Relaxed structures from a DFT study of HfCl4 adsorbed on GaN(0001), with three F for every four top Ga atoms

They can include metastable forms and reference structures, such as a clean host or a free molecule. Learned potentials proposed many of the starting structures, and made any amorphous part.

A slab (Cl4F9Ga48H9HfN48), relaxed in r2SCAN+rVV10 with the first 57 atoms held:
119
Lattice="11.0056 0 0 -5.5028 9.5311 0 0 0 32" pbc="T T F"
H 1.827 0.012 5
H -0.903 1.589 5
H 1.827 3.165 5
H 7.33 3.189 5
H 4.599 4.766 5
H 7.33 6.342 5
H 1.827 6.366 5
H -0.903 7.943 5
H 1.827 9.519 5
N 7.339 0.003 6.02
N 4.586 1.589 5.953
N 10.085 1.589 6.02
N 1.836 3.18 6.02
N 7.339 3.174 6.02
N -0.917 4.766 5.953
N 4.582 4.766 6.02
N -3.667 6.357 6.02
N 1.836 6.351 6.02
N -0.921 7.943 6.02
N 4.586 7.943 5.953
N -3.667 9.528 6.02
Ga 3.708 0.068 6.603
Ga 0.917 1.589 6.64
Ga 6.341 1.589 6.603
Ga 3.708 3.109 6.603
Ga -1.795 3.245 6.603
Ga 0.839 4.766 6.603
Ga 6.42 4.766 6.64
Ga -1.795 6.286 6.603
Ga 3.708 6.422 6.603
Ga 0.917 7.943 6.64
Ga 6.341 7.943 6.603
Ga 3.708 9.463 6.603
N 3.668 0 8.559
N 9.171 0 8.559
N 0.917 1.589 8.559
N 6.42 1.589 8.559
N -1.834 3.177 8.559
N 3.668 3.177 8.559
N 0.917 4.766 8.559
N 6.42 4.766 8.559
N -1.834 6.354 8.559
N 3.668 6.354 8.559
N -4.586 7.943 8.559
N 0.917 7.943 8.559
Ga 1.834 0 9.197
Ga 7.337 0 9.197
Ga -0.917 1.589 9.197
Ga 4.586 1.589 9.197
Ga 1.834 3.177 9.197
Ga 7.337 3.177 9.197
Ga -0.917 4.766 9.197
Ga 4.586 4.766 9.197
Ga -3.668 6.354 9.197
Ga 1.834 6.354 9.197
Ga -0.917 7.943 9.197
Ga 4.586 7.943 9.197
N -0.913 1.602 11.143
N 4.593 1.597 11.147
N 1.857 3.164 11.106
N -0.941 4.775 11.107
N 7.322 6.343 11.13
N 1.848 6.36 11.122
N -0.895 7.933 11.149
N -3.664 9.515 11.138
N 7.342 0.004 11.171
N 7.321 3.176 11.151
N 4.579 4.769 11.164
N 4.562 7.95 11.164
Ga 0.934 1.599 11.746
Ga 0.912 4.756 11.675
Ga 3.692 0.002 11.756
Ga 9.179 0.027 11.835
Ga 6.415 1.589 11.832
Ga -1.845 3.198 11.777
Ga 3.669 3.176 11.826
Ga 6.41 4.765 11.825
Ga -1.854 6.351 11.769
Ga 3.657 6.351 11.847
Ga 0.95 7.925 11.817
Ga 6.399 7.92 11.768
N 0.878 4.711 13.534
N 0.981 1.583 13.675
N -1.849 3.237 13.714
N -1.879 6.351 13.719
N 6.394 7.917 13.716
N -1.802 9.505 13.704
N 9.208 0.095 13.82
N 6.396 1.588 13.804
N 3.646 3.15 13.788
N 6.405 4.784 13.768
N 3.625 6.362 13.815
N 0.973 7.889 13.78
Ga -3.662 9.503 14.159
Ga -0.832 1.73 14.32
Ga -0.859 4.796 14.321
Ga -0.872 7.886 14.264
Ga 4.558 1.569 14.405
Ga 7.326 3.2 14.41
Ga 1.771 3.251 14.387
Ga 1.752 6.176 14.42
Ga 7.313 6.36 14.387
Ga 4.558 7.965 14.413
Ga 1.849 9.53 14.435
Ga 4.54 4.761 14.475
F 0.039 2.894 15.642
F -0.022 5.888 15.649
F 2.313 4.677 15.66
F -3.687 9.514 16.015
F 7.714 3.183 16.128
F -1.064 8.248 16.07
F 5.006 4.604 16.163
F 4.686 8.043 16.163
F 1.728 9.395 16.181
Cl 4.234 1.528 16.72
Cl -3.465 6.603 16.706
Hf -2.403 8.833 17.542
Cl 1.59 0.255 19.001
Cl -0.957 7.953 19.098

A slab (Cl4F9Ga48H9HfN48), relaxed in r2SCAN+rVV10 with the first 57 atoms held:
119
Lattice="11.0056 0 0 -5.5028 9.5311 0 0 0 32" pbc="T T F"
H 1.827 0.012 5
H -0.903 1.589 5
H 1.827 3.165 5
H 7.33 3.189 5
H 4.599 4.766 5
H 7.33 6.342 5
H 1.827 6.366 5
H -0.903 7.943 5
H 1.827 9.519 5
N 7.339 0.003 6.02
N 4.586 1.589 5.953
N 10.085 1.589 6.02
N 1.836 3.18 6.02
N 7.339 3.174 6.02
N -0.917 4.766 5.953
N 4.582 4.766 6.02
N -3.667 6.357 6.02
N 1.836 6.351 6.02
N -0.921 7.943 6.02
N 4.586 7.943 5.953
N -3.667 9.528 6.02
Ga 3.708 0.068 6.603
Ga 0.917 1.589 6.64
Ga 6.341 1.589 6.603
Ga 3.708 3.109 6.603
Ga -1.795 3.245 6.603
Ga 0.839 4.766 6.603
Ga 6.42 4.766 6.64
Ga -1.795 6.286 6.603
Ga 3.708 6.422 6.603
Ga 0.917 7.943 6.64
Ga 6.341 7.943 6.603
Ga 3.708 9.463 6.603
N 3.668 0 8.559
N 9.171 0 8.559
N 0.917 1.589 8.559
N 6.42 1.589 8.559
N -1.834 3.177 8.559
N 3.668 3.177 8.559
N 0.917 4.766 8.559
N 6.42 4.766 8.559
N -1.834 6.354 8.559
N 3.668 6.354 8.559
N -4.586 7.943 8.559
N 0.917 7.943 8.559
Ga 1.834 0 9.197
Ga 7.337 0 9.197
Ga -0.917 1.589 9.197
Ga 4.586 1.589 9.197
Ga 1.834 3.177 9.197
Ga 7.337 3.177 9.197
Ga -0.917 4.766 9.197
Ga 4.586 4.766 9.197
Ga -3.668 6.354 9.197
Ga 1.834 6.354 9.197
Ga -0.917 7.943 9.197
Ga 4.586 7.943 9.197
N 1.857 0.01 11.147
N 4.594 1.575 11.137
N 10.089 1.58 11.15
N 1.815 3.161 11.1
N 7.318 3.164 11.145
N -0.936 4.759 11.142
N 4.609 4.779 11.106
N 1.837 6.349 11.146
N -3.671 6.361 11.14
N 4.579 7.959 11.138
N -0.893 7.958 11.158
N 1.821 9.528 11.184
Ga 3.663 3.184 11.678
Ga 0.916 4.74 11.74
Ga 3.685 0.01 11.845
Ga 9.164 0.002 11.831
Ga 0.923 1.584 11.812
Ga 9.145 3.154 11.783
Ga 6.426 4.761 11.786
Ga -1.829 6.377 11.752
Ga 3.691 6.352 11.764
Ga 0.932 7.923 11.848
Ga -4.592 7.969 11.776
Ga 6.401 1.592 11.854
N 3.638 3.238 13.538
N 0.929 1.599 13.745
N 9.112 3.159 13.735
N 0.883 4.699 13.672
N 6.433 4.791 13.739
N 3.719 6.338 13.694
N -1.826 6.386 13.704
N -4.587 7.991 13.704
N 3.727 0.019 13.826
N 9.16 0.006 13.794
N 6.373 1.615 13.84
N 0.958 7.854 13.853
Ga -0.94 4.744 14.17
Ga -3.683 6.414 14.217
Ga 4.568 4.709 14.324
Ga 1.915 6.195 14.316
Ga -0.901 1.599 14.391
Ga 4.482 1.758 14.424
Ga 1.916 3.166 14.373
Ga -0.899 7.933 14.426
Ga 4.601 7.94 14.386
Ga 1.822 9.529 14.441
Ga 1.857 0.045 14.463
Ga 7.295 3.209 14.466
F 2.503 4.914 15.647
F 2.883 2.002 15.652
F 5.081 3.433 15.662
F -0.844 4.875 16.016
F -3.469 6.198 16.048
F -0.674 1.809 16.123
F 4.51 7.539 16.098
F -3.713 9.053 16.138
F 7.105 0.066 16.188
Cl -0.923 7.693 16.735
Cl 7.741 3.352 16.785
Hf -2.159 5.531 17.544
Cl -0.579 4.735 19.02
Cl -3.645 6.38 19.078
